Relaxed structures: I4/mmm In(101) on P4/nmm CaHI(001)

5 cells of In(101) on 3 of CaHI(001), with [1-3-1] along [110]; the film is strained by +2.5% and −1.1% in the plane and −0.9% along its normal. The learned potential PET-MAD placed the film on the substrate, for up to three pairs of terminations. DFT then relaxed up to 6 Å on each side of the interface, with the rest of the substrate held and the rest of the film rigid, and the same atoms of each slab alone.

The interface (Ca18H18I18In25), relaxed in r2SCAN+rVV10:
79
Lattice="4.0116 4.0116 0 -8.0232 4.0116 0 0 0 50.4" pbc="T T F"
I -6.014 4.011 6.536
I -2.003 4.011 6.536
I 2.009 4.011 6.536
Ca 0.002 2.004 8.128
Ca -4.01 6.016 8.128
Ca 0.002 6.016 8.128
H -2.008 2.005 9.341
H 2.004 2.005 9.341
H -8.021 4.011 9.341
H -4.01 4.011 9.341
H 0.002 4.011 9.341
H -2.008 6.017 9.341
Ca -6.017 4.012 10.553
Ca -2.006 4.012 10.553
Ca 2.006 4.012 10.553
I -4.012 2.006 12.125
I 0 2.006 12.125
I -4.012 6.017 12.125
I -6.017 4.012 15.31
I -2.006 4.012 15.31
I 2.006 4.012 15.31
Ca -4.012 2.006 16.881
Ca 0 2.006 16.881
Ca -4.012 6.017 16.881
H 0 0 18.096
H -2.006 2.006 18.096
H 2.006 2.006 18.096
H -4.012 4.012 18.096
H 0 4.012 18.096
H -2.006 6.017 18.096
Ca -6.017 4.012 19.311
Ca -2.006 4.012 19.311
Ca 2.006 4.012 19.311
I -4.012 2.006 20.882
I 0 2.006 20.882
I -4.012 6.017 20.882
I -6.017 4.012 24.067
I -2.006 4.012 24.067
I 2.006 4.012 24.067
Ca -4.012 2.006 25.632
Ca -0.001 2.005 25.632
Ca -4.012 6.017 25.632
H -0.001 0 26.839
H -2.006 2.005 26.84
H 2.004 2.005 26.839
H -4.013 4.011 26.839
H -0.001 4.011 26.84
H -2.006 6.017 26.839
Ca -6.019 4.012 28.044
Ca -2.007 4.011 28.043
Ca 2.005 4.01 28.043
I 0 2.004 29.623
I -4.013 6.016 29.62
I -0.001 6.016 29.621
In -0.35 2.41 33.339
In 2.852 3.22 33.291
In -5.957 4.001 33.25
In -2.735 4.783 33.283
In 0.467 5.597 33.334
In 0.268 0.645 35.982
In -2.154 3.073 36.011
In 1.068 3.864 36.013
In -4.556 5.464 35.96
In -1.355 6.279 35.977
In -1.697 1.442 38.673
In 1.512 2.244 38.673
In -4.104 3.849 38.673
In -0.895 4.651 38.673
In -3.302 7.058 38.673
In -3.545 1.962 41.276
In -0.336 2.765 41.276
In 2.873 3.567 41.276
In -5.952 4.37 41.276
In -2.743 5.172 41.276
In 0.226 0.898 43.967
In -2.181 3.305 43.967
In 1.028 4.108 43.967
In -4.588 5.712 43.967
In -1.379 6.515 43.967

The strained slab of I4/mmm In(101) alone (In25), relaxed in r2SCAN+rVV10:
25
Lattice="4.0116 4.0116 0 -8.0232 4.0116 0 0 0 24" pbc="T T F"
In -0.37 2.37 6.629
In 2.838 3.172 6.627
In -5.989 3.974 6.625
In -2.779 4.776 6.626
In 0.431 5.579 6.628
In 0.279 0.624 9.315
In -2.129 3.033 9.316
In 1.081 3.834 9.316
In -4.536 5.439 9.315
In -1.327 6.242 9.314
In -1.628 1.232 11.992
In 1.581 2.034 11.992
In -4.035 3.639 11.992
In -0.826 4.441 11.992
In -3.233 6.848 11.992
In -3.476 1.753 14.595
In -0.267 2.555 14.595
In 2.942 3.357 14.595
In -5.883 4.16 14.595
In -2.674 4.962 14.595
In 0.295 0.689 17.286
In -2.112 3.095 17.286
In 1.097 3.898 17.286
In -4.519 5.502 17.286
In -1.31 6.305 17.286
